Relaxed structures from a DFT study of OSiO adsorbed on Ni/Si-terminated NiSi(111)

They can include metastable forms and reference structures, such as a clean host or a free molecule. Learned potentials proposed many of the starting structures, and made any amorphous part.

A slab (Ni42O2Si49), relaxed in rev-vdW-DF2 with the first 51 atoms held:
93
Lattice="12.2077 0 0 -3.6401 9.4845 0 0 0 22.5" pbc="T T F"
Si 10.925 0.632 6
Si 5.643 3.794 6
Si 0.36 6.955 6
Ni 10.224 2.833 6.214
Ni 4.942 5.995 6.214
Ni -0.341 9.156 6.214
Si 5.426 0.475 6.349
Si 0.144 3.637 6.349
Si 7.069 6.798 6.349
Si 1.746 1.488 6.425
Si 8.671 4.65 6.425
Si 3.389 7.811 6.425
Ni 3.874 2.291 6.56
Ni -1.409 5.453 6.56
Ni 5.516 8.614 6.56
Si 8.455 1.331 6.774
Si 3.172 4.492 6.774
Si -2.11 7.654 6.774
Ni 6.365 2.25 7.511
Ni 1.083 5.412 7.511
Ni 8.008 8.573 7.511
Ni -0.119 1.743 7.78
Ni 6.806 4.905 7.78
Ni 1.523 8.066 7.78
Si 9.998 2.662 8.517
Si 4.716 5.824 8.517
Si -0.567 8.985 8.517
Ni 2.372 1.702 8.731
Ni 9.297 4.863 8.731
Ni 4.015 8.025 8.731
Si 6.102 0.357 8.942
Si 4.499 2.505 8.866
Si 0.82 3.518 8.942
Si -0.783 5.667 8.866
Si 7.745 6.68 8.942
Si 6.142 8.828 8.866
Ni 8.229 1.16 9.077
Ni 2.947 4.321 9.077
Ni -2.336 7.483 9.077
Si 0.603 0.2 9.291
Si 7.528 3.361 9.291
Si 2.246 6.522 9.291
Ni 10.721 1.119 10.028
Ni 5.438 4.28 10.028
Ni 0.156 7.441 10.028
Ni 4.236 0.612 10.297
Ni -1.046 3.773 10.297
Ni 5.879 6.934 10.297
Si 2.147 1.531 11.033
Si 9.072 4.692 11.033
Si 3.789 7.854 11.033
Ni 6.736 0.558 11.224
Ni 1.417 3.731 11.286
Ni 8.331 6.892 11.251
Si 8.867 1.341 11.413
Si 3.574 4.479 11.414
Si -1.723 7.63 11.418
Si 6.829 8.714 11.443
Si 5.185 2.36 11.477
Si -0.143 5.549 11.466
Ni 7.324 3.166 11.62
Ni 2.02 6.32 11.566
Ni -3.241 9.477 11.561
Si -0.309 2.209 11.754
Si 6.646 5.365 11.782
Si 1.347 8.545 11.773
Ni 4.491 6.273 12.507
Ni -0.777 9.426 12.535
Ni 9.791 3.117 12.552
Ni 3.304 2.568 12.84
Ni 4.969 8.912 12.838
Ni -2.069 5.732 12.887
Si 6.56 0.21 13.619
Ni 0.508 5.62 13.65
Ni 5.675 2.422 13.723
Si 1.299 3.379 13.673
Ni 7.437 8.908 13.691
Si 1.033 0.28 13.88
Ni -0.521 1.887 13.933
Ni 6.375 4.852 13.935
Si 2.642 6.336 13.907
Si 6.126 7.115 13.882
Si 9.509 1.216 14.009
Si 7.792 2.966 14.027
Si -0.93 7.498 13.97
Ni 1.211 8.125 13.963
Si 4.198 4.333 14.055
Si 4.183 0.825 14.287
Si -1.013 4.082 14.268
Si 8.885 7.311 14.268
Si 8.923 4.912 14.858
O 8.606 6.355 15.644
O 10.261 4.263 15.659

A slab (Ni42O2Si49), relaxed in rev-vdW-DF2 with the first 51 atoms held:
93
Lattice="12.2077 0 0 -3.6401 9.4845 0 0 0 22.5" pbc="T T F"
Si 10.925 0.632 6
Si 5.643 3.794 6
Si 0.36 6.955 6
Ni 10.224 2.833 6.214
Ni 4.942 5.995 6.214
Ni -0.341 9.156 6.214
Si 5.426 0.475 6.349
Si 0.144 3.637 6.349
Si 7.069 6.798 6.349
Si 1.746 1.488 6.425
Si 8.671 4.65 6.425
Si 3.389 7.811 6.425
Ni 3.874 2.291 6.56
Ni -1.409 5.453 6.56
Ni 5.516 8.614 6.56
Si 8.455 1.331 6.774
Si 3.172 4.492 6.774
Si -2.11 7.654 6.774
Ni 6.365 2.25 7.511
Ni 1.083 5.412 7.511
Ni 8.008 8.573 7.511
Ni -0.119 1.743 7.78
Ni 6.806 4.905 7.78
Ni 1.523 8.066 7.78
Si 9.998 2.662 8.517
Si 4.716 5.824 8.517
Si -0.567 8.985 8.517
Ni 2.372 1.702 8.731
Ni 9.297 4.863 8.731
Ni 4.015 8.025 8.731
Si 6.102 0.357 8.942
Si 4.499 2.505 8.866
Si 0.82 3.518 8.942
Si -0.783 5.667 8.866
Si 7.745 6.68 8.942
Si 6.142 8.828 8.866
Ni 8.229 1.16 9.077
Ni 2.947 4.321 9.077
Ni -2.336 7.483 9.077
Si 0.603 0.2 9.291
Si 7.528 3.361 9.291
Si 2.246 6.522 9.291
Ni 10.721 1.119 10.028
Ni 5.438 4.28 10.028
Ni 0.156 7.441 10.028
Ni 4.236 0.612 10.297
Ni -1.046 3.773 10.297
Ni 5.879 6.934 10.297
Si 2.147 1.531 11.033
Si 9.072 4.692 11.033
Si 3.789 7.854 11.033
Ni 8.383 6.889 11.233
Ni 6.7 0.566 11.273
Ni 1.398 3.732 11.264
Si 8.857 1.318 11.412
Si 5.164 2.388 11.434
Si 3.559 4.463 11.431
Si -1.686 7.668 11.43
Si 6.826 8.694 11.442
Si -0.09 5.553 11.451
Ni 0.405 0.006 11.637
Ni 7.321 3.159 11.556
Ni 2.047 6.311 11.551
Si -0.289 2.199 11.777
Si 6.638 5.382 11.772
Si 1.324 8.528 11.764
Ni 9.784 3.108 12.532
Ni 4.519 6.261 12.534
Ni -0.795 9.451 12.597
Ni 3.268 2.546 12.825
Ni 4.943 8.873 12.818
Ni -1.934 5.745 12.85
Ni 5.821 2.48 13.609
Si 8.2 6.509 13.618
Si 6.603 0.249 13.656
Ni 0.578 5.773 13.715
Ni 7.307 8.726 13.667
Si 2.721 6.772 13.811
Ni -0.665 1.755 13.932
Si 7.931 3.211 13.912
Si -0.748 3.992 13.875
Si 4.353 4.317 13.964
Ni 6.484 4.973 13.968
Ni 1.111 8.273 13.965
Si -2.773 9.137 14.025
Si 9.418 1.145 14.052
Si -1.02 7.516 14.056
Si 4.304 0.968 14.278
Si 5.812 7.151 14.311
Si 2.036 4.248 14.438
Si 2.217 2.064 14.933
O 0.914 1.041 15.082
O 3.501 1.363 15.73

A slab (Ni42O2Si49), relaxed in rev-vdW-DF2 with the first 51 atoms held:
93
Lattice="12.2077 0 0 -3.6401 9.4845 0 0 0 22.5" pbc="T T F"
Si 10.925 0.632 6
Si 5.643 3.794 6
Si 0.36 6.955 6
Ni 10.224 2.833 6.214
Ni 4.942 5.995 6.214
Ni -0.341 9.156 6.214
Si 5.426 0.475 6.349
Si 0.144 3.637 6.349
Si 7.069 6.798 6.349
Si 1.746 1.488 6.425
Si 8.671 4.65 6.425
Si 3.389 7.811 6.425
Ni 3.874 2.291 6.56
Ni -1.409 5.453 6.56
Ni 5.516 8.614 6.56
Si 8.455 1.331 6.774
Si 3.172 4.492 6.774
Si -2.11 7.654 6.774
Ni 6.365 2.25 7.511
Ni 1.083 5.412 7.511
Ni 8.008 8.573 7.511
Ni -0.119 1.743 7.78
Ni 6.806 4.905 7.78
Ni 1.523 8.066 7.78
Si 9.998 2.662 8.517
Si 4.716 5.824 8.517
Si -0.567 8.985 8.517
Ni 2.372 1.702 8.731
Ni 9.297 4.863 8.731
Ni 4.015 8.025 8.731
Si 6.102 0.357 8.942
Si 4.499 2.505 8.866
Si 0.82 3.518 8.942
Si -0.783 5.667 8.866
Si 7.745 6.68 8.942
Si 6.142 8.828 8.866
Ni 8.229 1.16 9.077
Ni 2.947 4.321 9.077
Ni -2.336 7.483 9.077
Si 0.603 0.2 9.291
Si 7.528 3.361 9.291
Si 2.246 6.522 9.291
Ni 10.721 1.119 10.028
Ni 5.438 4.28 10.028
Ni 0.156 7.441 10.028
Ni 4.236 0.612 10.297
Ni -1.046 3.773 10.297
Ni 5.879 6.934 10.297
Si 2.147 1.531 11.033
Si 9.072 4.692 11.033
Si 3.789 7.854 11.033
Ni 8.384 6.886 11.199
Ni 6.686 0.569 11.304
Ni 1.432 3.723 11.257
Si 8.851 1.319 11.419
Si 5.168 2.396 11.394
Si 3.573 4.526 11.419
Si -1.688 7.681 11.421
Si -0.102 5.535 11.485
Ni 2.036 6.311 11.537
Si 6.816 8.684 11.508
Ni 7.328 3.174 11.572
Ni -3.257 9.483 11.568
Si -0.311 2.21 11.787
Si 6.628 5.401 11.764
Si 1.299 8.523 11.8
Ni 9.782 3.122 12.521
Ni -0.832 9.478 12.622
Ni 4.452 6.253 12.703
Ni 3.32 2.638 12.773
Ni -1.984 5.758 12.839
Ni 4.913 8.901 12.864
Ni 5.795 2.438 13.566
Si 8.236 6.672 13.598
Si 6.508 0.204 13.692
Si 1.277 3.382 13.749
Ni 0.485 5.683 13.71
Ni 7.346 8.86 13.74
Si 2.525 6.657 13.836
Si 0.894 0.103 13.94
Ni 6.569 5.002 13.933
Si 9.479 1.218 14.025
Ni -0.549 1.862 13.971
Si 7.893 3.125 13.954
Si -1.125 7.536 14.018
Ni 1.011 8.285 14.005
Si 4.441 4.263 14.067
Si -1.069 4.071 14.207
Si 4.107 1.047 14.295
Si 5.892 7.201 14.294
O 3.841 4.189 15.627
O 3.473 1.507 15.781
Si 2.65 2.99 15.758

A slab (Ni42O2Si49), relaxed in rev-vdW-DF2 with the first 51 atoms held:
93
Lattice="12.2077 0 0 -3.6401 9.4845 0 0 0 22.5" pbc="T T F"
Si 10.925 0.632 6
Si 5.643 3.794 6
Si 0.36 6.955 6
Ni 10.224 2.833 6.214
Ni 4.942 5.995 6.214
Ni -0.341 9.156 6.214
Si 5.426 0.475 6.349
Si 0.144 3.637 6.349
Si 7.069 6.798 6.349
Si 1.746 1.488 6.425
Si 8.671 4.65 6.425
Si 3.389 7.811 6.425
Ni 3.874 2.291 6.56
Ni -1.409 5.453 6.56
Ni 5.516 8.614 6.56
Si 8.455 1.331 6.774
Si 3.172 4.492 6.774
Si -2.11 7.654 6.774
Ni 6.365 2.25 7.511
Ni 1.083 5.412 7.511
Ni 8.008 8.573 7.511
Ni -0.119 1.743 7.78
Ni 6.806 4.905 7.78
Ni 1.523 8.066 7.78
Si 9.998 2.662 8.517
Si 4.716 5.824 8.517
Si -0.567 8.985 8.517
Ni 2.372 1.702 8.731
Ni 9.297 4.863 8.731
Ni 4.015 8.025 8.731
Si 6.102 0.357 8.942
Si 4.499 2.505 8.866
Si 0.82 3.518 8.942
Si -0.783 5.667 8.866
Si 7.745 6.68 8.942
Si 6.142 8.828 8.866
Ni 8.229 1.16 9.077
Ni 2.947 4.321 9.077
Ni -2.336 7.483 9.077
Si 0.603 0.2 9.291
Si 7.528 3.361 9.291
Si 2.246 6.522 9.291
Ni 10.721 1.119 10.028
Ni 5.438 4.28 10.028
Ni 0.156 7.441 10.028
Ni 4.236 0.612 10.297
Ni -1.046 3.773 10.297
Ni 5.879 6.934 10.297
Si 2.147 1.531 11.033
Si 9.072 4.692 11.033
Si 3.789 7.854 11.033
Ni 1.436 3.719 11.246
Ni 6.709 0.568 11.27
Ni 8.38 6.899 11.25
Si 8.855 1.347 11.406
Si 5.172 2.381 11.436
Si 3.569 4.498 11.405
Si -1.687 7.71 11.43
Si 6.823 8.706 11.426
Si -0.125 5.545 11.469
Ni 0.398 0.035 11.645
Ni 7.308 3.174 11.565
Ni 2.011 6.336 11.575
Si -0.318 2.233 11.825
Si 6.613 5.387 11.778
Si 1.322 8.546 11.78
Ni 9.773 3.139 12.535
Ni 4.492 6.279 12.512
Ni 2.838 0.007 12.643
Ni 3.278 2.571 12.829
Ni -1.994 5.786 12.832
Ni 4.941 8.903 12.82
Ni 5.765 2.489 13.627
Si 1.24 3.676 13.62
Si 8.162 6.53 13.632
Ni 7.291 8.76 13.646
Si 6.595 0.232 13.663
Ni 0.42 5.748 13.736
Si 7.883 3.194 13.922
Si 2.606 6.335 13.933
Si 9.454 1.202 14.017
Ni -0.615 1.931 14.013
Si 4.255 4.393 13.992
Ni 6.439 4.983 13.966
Ni 1.184 8.176 13.97
Si -2.79 9.08 14.048
Si -1.004 7.539 14.066
Si 4.328 0.899 14.31
Si -1.178 4.138 14.28
Si 5.785 7.173 14.255
Si 2.166 1.94 14.84
O 0.89 0.908 15.179
O 3.473 1.389 15.715

A slab (Ni42O2Si49), relaxed in rev-vdW-DF2 with the first 51 atoms held:
93
Lattice="12.2077 0 0 -3.6401 9.4845 0 0 0 22.5" pbc="T T F"
Si 10.925 0.632 6
Si 5.643 3.794 6
Si 0.36 6.955 6
Ni 10.224 2.833 6.214
Ni 4.942 5.995 6.214
Ni -0.341 9.156 6.214
Si 5.426 0.475 6.349
Si 0.144 3.637 6.349
Si 7.069 6.798 6.349
Si 1.746 1.488 6.425
Si 8.671 4.65 6.425
Si 3.389 7.811 6.425
Ni 3.874 2.291 6.56
Ni -1.409 5.453 6.56
Ni 5.516 8.614 6.56
Si 8.455 1.331 6.774
Si 3.172 4.492 6.774
Si -2.11 7.654 6.774
Ni 6.365 2.25 7.511
Ni 1.083 5.412 7.511
Ni 8.008 8.573 7.511
Ni -0.119 1.743 7.78
Ni 6.806 4.905 7.78
Ni 1.523 8.066 7.78
Si 9.998 2.662 8.517
Si 4.716 5.824 8.517
Si -0.567 8.985 8.517
Ni 2.372 1.702 8.731
Ni 9.297 4.863 8.731
Ni 4.015 8.025 8.731
Si 6.102 0.357 8.942
Si 4.499 2.505 8.866
Si 0.82 3.518 8.942
Si -0.783 5.667 8.866
Si 7.745 6.68 8.942
Si 6.142 8.828 8.866
Ni 8.229 1.16 9.077
Ni 2.947 4.321 9.077
Ni -2.336 7.483 9.077
Si 0.603 0.2 9.291
Si 7.528 3.361 9.291
Si 2.246 6.522 9.291
Ni 10.721 1.119 10.028
Ni 5.438 4.28 10.028
Ni 0.156 7.441 10.028
Ni 4.236 0.612 10.297
Ni -1.046 3.773 10.297
Ni 5.879 6.934 10.297
Si 2.147 1.531 11.033
Si 9.072 4.692 11.033
Si 3.789 7.854 11.033
Ni 1.449 3.724 11.221
Ni 8.362 6.894 11.244
Ni 6.709 0.561 11.268
Si 8.859 1.33 11.417
Si 5.159 2.38 11.434
Si 3.569 4.519 11.415
Si -1.699 7.666 11.416
Si -0.096 5.525 11.492
Si 6.821 8.703 11.469
Ni 0.384 0.008 11.578
Ni 7.326 3.161 11.563
Ni 2.037 6.329 11.572
Si 6.633 5.383 11.729
Si -0.292 2.232 11.792
Si 1.297 8.544 11.793
Ni 9.8 3.126 12.516
Ni 4.478 6.237 12.65
Ni -0.831 9.469 12.555
Ni -1.983 5.762 12.843
Ni 4.936 8.905 12.839
Ni 3.313 2.64 12.876
Ni 5.818 2.428 13.61
Si 1.31 3.478 13.646
Si 6.545 0.17 13.653
Ni 0.483 5.716 13.714
Si 8.229 6.649 13.654
Ni 7.359 8.836 13.71
Si 0.917 0.056 13.948
Si 7.931 3.088 13.947
Ni 6.595 4.951 13.87
Si 2.558 6.676 13.938
Si 9.537 1.207 14.009
Ni -0.484 1.87 13.978
Si -1.13 7.541 14.041
Ni 1.004 8.266 13.985
Si 4.42 4.24 14.064
Si 4.196 0.969 14.205
Si -1.042 4.075 14.207
Si 5.827 7.227 14.26
O 4.142 4.589 15.676
O 5.265 7.036 15.818
Si 3.805 6.205 16.091
